Relaxed structures from a DFT study of CH2C(C)C(C)CHCHCC adsorbed on Ru(0001)

They can include metastable forms and reference structures, such as a clean host or a free molecule. Learned potentials proposed many of the starting structures, and made any amorphous part.

A slab (C9H4Ru64), relaxed in rev-vdW-DF2 with the first 32 atoms held:
77
Lattice="10.8425 0 0 -5.4212 9.3898 0 0 0 25" pbc="T T F"
Ru 0 1.565 6
Ru 2.711 1.565 6
Ru 5.421 1.565 6
Ru 8.132 1.565 6
Ru -1.355 3.912 6
Ru 1.355 3.912 6
Ru 4.066 3.912 6
Ru 6.777 3.912 6
Ru -2.711 6.26 6
Ru 0 6.26 6
Ru 2.711 6.26 6
Ru 5.421 6.26 6
Ru -4.066 8.607 6
Ru -1.355 8.607 6
Ru 1.355 8.607 6
Ru 4.066 8.607 6
Ru 1.355 0.783 8.138
Ru 4.066 0.783 8.138
Ru 6.777 0.783 8.138
Ru 9.487 0.783 8.138
Ru 0 3.13 8.138
Ru 2.711 3.13 8.138
Ru 5.421 3.13 8.138
Ru 8.132 3.13 8.138
Ru -1.355 5.477 8.138
Ru 1.355 5.477 8.138
Ru 4.066 5.477 8.138
Ru 6.777 5.477 8.138
Ru -2.711 7.825 8.138
Ru 0 7.825 8.138
Ru 2.711 7.825 8.138
Ru 5.421 7.825 8.138
Ru 5.445 1.578 10.234
Ru -1.346 3.886 10.248
Ru -1.335 8.607 10.233
Ru -0.001 1.571 10.295
Ru 2.723 1.569 10.254
Ru 8.148 1.565 10.286
Ru 1.361 3.872 10.302
Ru 4.052 3.896 10.284
Ru 6.793 3.908 10.285
Ru 2.717 6.246 10.271
Ru -2.71 6.258 10.252
Ru 0.022 6.272 10.255
Ru 5.415 6.25 10.278
Ru -4.081 8.616 10.271
Ru 1.349 8.609 10.269
Ru 4.071 8.591 10.269
Ru 9.447 0.731 12.33
Ru 6.798 0.813 12.328
Ru 5.445 3.133 12.331
Ru 4.035 5.433 12.338
Ru -1.368 5.536 12.296
Ru 1.392 5.479 12.329
Ru 6.743 5.494 12.325
Ru -2.783 7.806 12.32
Ru 2.683 7.818 12.327
Ru 5.373 7.766 12.325
Ru 4.149 0.794 12.389
Ru 8.07 3.11 12.418
Ru 0.065 7.772 12.414
Ru 1.227 0.711 12.492
Ru 2.682 3.089 12.479
Ru -0.036 3.167 12.454
C -1.312 8.565 13.584
C 2.789 1.43 13.688
C -1.425 4.013 13.729
C -1.817 5.228 14.251
C 2.196 0.347 14.473
C -2.449 8.433 14.468
C 0.801 0.454 14.728
H 0.39 1.416 15.037
H -5.174 8.96 15.06
C -2.372 5.972 15.31
C -2.738 7.323 15.347
H -2.636 5.396 16.204
H -3.364 7.591 16.208

A slab (C9H4Ru64), relaxed in rev-vdW-DF2 with the first 32 atoms held:
77
Lattice="10.8425 0 0 -5.4212 9.3898 0 0 0 25" pbc="T T F"
Ru 0 1.565 6
Ru 2.711 1.565 6
Ru 5.421 1.565 6
Ru 8.132 1.565 6
Ru -1.355 3.912 6
Ru 1.355 3.912 6
Ru 4.066 3.912 6
Ru 6.777 3.912 6
Ru -2.711 6.26 6
Ru 0 6.26 6
Ru 2.711 6.26 6
Ru 5.421 6.26 6
Ru -4.066 8.607 6
Ru -1.355 8.607 6
Ru 1.355 8.607 6
Ru 4.066 8.607 6
Ru 1.355 0.783 8.138
Ru 4.066 0.783 8.138
Ru 6.777 0.783 8.138
Ru 9.487 0.783 8.138
Ru 0 3.13 8.138
Ru 2.711 3.13 8.138
Ru 5.421 3.13 8.138
Ru 8.132 3.13 8.138
Ru -1.355 5.477 8.138
Ru 1.355 5.477 8.138
Ru 4.066 5.477 8.138
Ru 6.777 5.477 8.138
Ru -2.711 7.825 8.138
Ru 0 7.825 8.138
Ru 2.711 7.825 8.138
Ru 5.421 7.825 8.138
Ru 6.81 3.916 10.236
Ru 5.42 6.218 10.232
Ru -4.046 8.599 10.243
Ru 4.064 8.59 10.235
Ru -0.001 1.565 10.285
Ru 2.72 1.562 10.275
Ru 5.426 1.569 10.274
Ru 8.129 1.562 10.281
Ru -1.345 3.901 10.267
Ru 1.353 3.916 10.269
Ru 4.074 3.901 10.271
Ru -2.716 6.273 10.275
Ru 0.009 6.261 10.273
Ru 2.71 6.258 10.274
Ru -1.361 8.598 10.267
Ru 1.376 8.606 10.278
Ru 6.75 0.766 12.332
Ru 0.003 3.186 12.332
Ru 8.124 3.156 12.316
Ru 6.761 5.445 12.316
Ru -1.369 5.497 12.327
Ru 1.356 5.505 12.333
Ru 4.059 5.474 12.331
Ru 0.005 7.83 12.328
Ru 1.324 0.834 12.392
Ru 4.061 0.783 12.413
Ru 2.683 3.103 12.4
Ru 5.464 3.163 12.38
Ru 5.429 7.732 12.351
Ru -2.687 7.826 12.443
Ru 2.654 7.804 12.435
Ru 9.461 0.899 12.473
C 4.099 8.499 13.62
C -4.12 8.569 13.64
C 4.322 2.488 13.775
C 3.2 1.881 14.195
C 0.722 0.17 14.515
C 10.073 0.155 14.456
C 9.251 1.285 14.719
H 8.201 1.129 14.974
H -1.134 2.194 15.12
C 2.557 1.582 15.441
C 1.408 0.881 15.585
H 3.04 2.003 16.329
H 0.944 0.833 16.576

A slab (C9H4Ru64), relaxed in rev-vdW-DF2 with the first 32 atoms held:
77
Lattice="10.8425 0 0 -5.4212 9.3898 0 0 0 25" pbc="T T F"
Ru 0 1.565 6
Ru 2.711 1.565 6
Ru 5.421 1.565 6
Ru 8.132 1.565 6
Ru -1.355 3.912 6
Ru 1.355 3.912 6
Ru 4.066 3.912 6
Ru 6.777 3.912 6
Ru -2.711 6.26 6
Ru 0 6.26 6
Ru 2.711 6.26 6
Ru 5.421 6.26 6
Ru -4.066 8.607 6
Ru -1.355 8.607 6
Ru 1.355 8.607 6
Ru 4.066 8.607 6
Ru 1.355 0.783 8.138
Ru 4.066 0.783 8.138
Ru 6.777 0.783 8.138
Ru 9.487 0.783 8.138
Ru 0 3.13 8.138
Ru 2.711 3.13 8.138
Ru 5.421 3.13 8.138
Ru 8.132 3.13 8.138
Ru -1.355 5.477 8.138
Ru 1.355 5.477 8.138
Ru 4.066 5.477 8.138
Ru 6.777 5.477 8.138
Ru -2.711 7.825 8.138
Ru 0 7.825 8.138
Ru 2.711 7.825 8.138
Ru 5.421 7.825 8.138
Ru 2.722 1.55 10.243
Ru -2.71 6.246 10.248
Ru -4.07 8.575 10.232
Ru -0.001 1.556 10.254
Ru 5.413 1.566 10.272
Ru 8.151 1.559 10.284
Ru -1.354 3.914 10.28
Ru 1.367 3.921 10.297
Ru 4.069 3.911 10.279
Ru 6.782 3.918 10.269
Ru 5.421 6.242 10.277
Ru 0.01 6.262 10.251
Ru 2.714 6.263 10.272
Ru -1.349 8.614 10.271
Ru 1.361 8.615 10.262
Ru 4.075 8.616 10.275
Ru 6.768 0.787 12.336
Ru 5.469 3.147 12.324
Ru 8.092 3.13 12.333
Ru 4.07 5.498 12.328
Ru 6.788 5.477 12.325
Ru -2.74 7.792 12.307
Ru 5.427 7.779 12.32
Ru 2.75 7.868 12.33
Ru 1.33 0.68 12.352
Ru 4.117 0.772 12.425
Ru 9.456 0.77 12.445
Ru 0.017 3.168 12.41
Ru -1.393 5.429 12.376
Ru 1.363 5.5 12.397
Ru -0.002 7.935 12.397
Ru 2.74 3.227 12.474
C 2.664 1.442 13.61
C 0.034 1.476 13.674
C -0.01 6.495 13.689
C -0.167 5.227 14.135
C 0.611 2.474 14.519
C 2.108 2.483 14.452
C 2.945 3.597 14.728
H 3.993 3.414 14.97
H 2.509 4.506 15.146
C -0.34 4.559 15.403
C -0.051 3.256 15.581
H -0.741 5.165 16.223
H -0.232 2.77 16.545

A slab (C9H4Ru64), relaxed in rev-vdW-DF2 with the first 32 atoms held:
77
Lattice="10.8425 0 0 -5.4212 9.3898 0 0 0 25" pbc="T T F"
Ru 0 1.565 6
Ru 2.711 1.565 6
Ru 5.421 1.565 6
Ru 8.132 1.565 6
Ru -1.355 3.912 6
Ru 1.355 3.912 6
Ru 4.066 3.912 6
Ru 6.777 3.912 6
Ru -2.711 6.26 6
Ru 0 6.26 6
Ru 2.711 6.26 6
Ru 5.421 6.26 6
Ru -4.066 8.607 6
Ru -1.355 8.607 6
Ru 1.355 8.607 6
Ru 4.066 8.607 6
Ru 1.355 0.783 8.138
Ru 4.066 0.783 8.138
Ru 6.777 0.783 8.138
Ru 9.487 0.783 8.138
Ru 0 3.13 8.138
Ru 2.711 3.13 8.138
Ru 5.421 3.13 8.138
Ru 8.132 3.13 8.138
Ru -1.355 5.477 8.138
Ru 1.355 5.477 8.138
Ru 4.066 5.477 8.138
Ru 6.777 5.477 8.138
Ru -2.711 7.825 8.138
Ru 0 7.825 8.138
Ru 2.711 7.825 8.138
Ru 5.421 7.825 8.138
Ru -0.009 1.558 10.231
Ru 5.443 1.571 10.241
Ru -2.704 6.248 10.244
Ru 5.425 6.262 10.237
Ru 2.719 1.558 10.275
Ru 8.132 1.554 10.277
Ru -1.355 3.912 10.29
Ru 1.362 3.905 10.27
Ru 4.082 3.899 10.27
Ru 6.773 3.9 10.258
Ru 0.001 6.264 10.269
Ru 2.711 6.255 10.262
Ru -4.043 8.598 10.294
Ru -1.359 8.599 10.287
Ru 1.364 8.597 10.274
Ru 4.072 8.607 10.268
Ru 6.761 0.734 12.323
Ru 9.511 0.777 12.325
Ru 0 3.115 12.325
Ru 2.746 3.166 12.336
Ru 1.348 5.473 12.328
Ru 4.051 5.494 12.318
Ru 0.069 7.815 12.34
Ru 2.723 7.807 12.325
Ru 5.369 7.802 12.333
Ru 1.353 0.794 12.4
Ru 4.085 0.803 12.411
Ru 5.388 3.092 12.437
Ru 8.209 3.053 12.402
Ru -1.275 5.422 12.393
Ru 6.719 5.454 12.358
Ru -2.7 7.8 12.602
C 6.824 3.856 13.641
C -2.725 6.095 13.644
C 2.726 0.23 13.785
C -2.765 8.522 14.569
C 7.255 4.255 14.993
C -3.064 5.654 14.959
C -2.892 7.947 15.813
H 6.683 2.489 16.017
C -3.094 6.567 16.012
C 7.117 3.485 16.095
H -2.911 8.613 16.681
H -3.351 6.222 17.016
H 7.427 3.833 17.081

A slab (C9H4Ru64), relaxed in rev-vdW-DF2 with the first 32 atoms held:
77
Lattice="10.8425 0 0 -5.4212 9.3898 0 0 0 25" pbc="T T F"
Ru 0 1.565 6
Ru 2.711 1.565 6
Ru 5.421 1.565 6
Ru 8.132 1.565 6
Ru -1.355 3.912 6
Ru 1.355 3.912 6
Ru 4.066 3.912 6
Ru 6.777 3.912 6
Ru -2.711 6.26 6
Ru 0 6.26 6
Ru 2.711 6.26 6
Ru 5.421 6.26 6
Ru -4.066 8.607 6
Ru -1.355 8.607 6
Ru 1.355 8.607 6
Ru 4.066 8.607 6
Ru 1.355 0.783 8.138
Ru 4.066 0.783 8.138
Ru 6.777 0.783 8.138
Ru 9.487 0.783 8.138
Ru 0 3.13 8.138
Ru 2.711 3.13 8.138
Ru 5.421 3.13 8.138
Ru 8.132 3.13 8.138
Ru -1.355 5.477 8.138
Ru 1.355 5.477 8.138
Ru 4.066 5.477 8.138
Ru 6.777 5.477 8.138
Ru -2.711 7.825 8.138
Ru 0 7.825 8.138
Ru 2.711 7.825 8.138
Ru 5.421 7.825 8.138
Ru 5.42 6.245 10.24
Ru 4.056 8.618 10.226
Ru 0.038 1.544 10.3
Ru 2.712 1.557 10.261
Ru 5.43 1.552 10.283
Ru 8.143 1.565 10.269
Ru -1.354 3.908 10.273
Ru 1.356 3.911 10.255
Ru 4.07 3.922 10.277
Ru 6.789 3.91 10.278
Ru -2.708 6.251 10.284
Ru 0.009 6.26 10.271
Ru 2.724 6.252 10.262
Ru -4.058 8.616 10.253
Ru -1.362 8.615 10.273
Ru 1.351 8.609 10.264
Ru 6.809 0.767 12.33
Ru 9.489 0.785 12.331
Ru -0.012 3.124 12.333
Ru 5.462 3.104 12.326
Ru 8.149 3.123 12.332
Ru -1.346 5.472 12.331
Ru 1.398 5.472 12.329
Ru -0.01 7.839 12.33
Ru 2.699 7.841 12.315
Ru 5.372 7.815 12.341
Ru 4.182 0.768 12.404
Ru 2.716 3.251 12.381
Ru 6.859 5.415 12.399
Ru 4.039 5.462 12.436
Ru -2.65 7.76 12.382
Ru 1.377 0.764 12.639
C 5.457 6.247 13.639
C 2.991 1.852 13.703
C -4.181 8.445 13.674
C 2.321 1.058 14.559
C 5.945 6.57 14.992
C -4.207 7.882 14.982
C 2.31 0.473 15.808
H 5.208 4.84 15.976
C 5.745 5.783 16.076
C -3.71 8.619 16.056
H 2.853 0.984 16.608
H 6.098 6.068 17.067
H -3.735 8.223 17.073
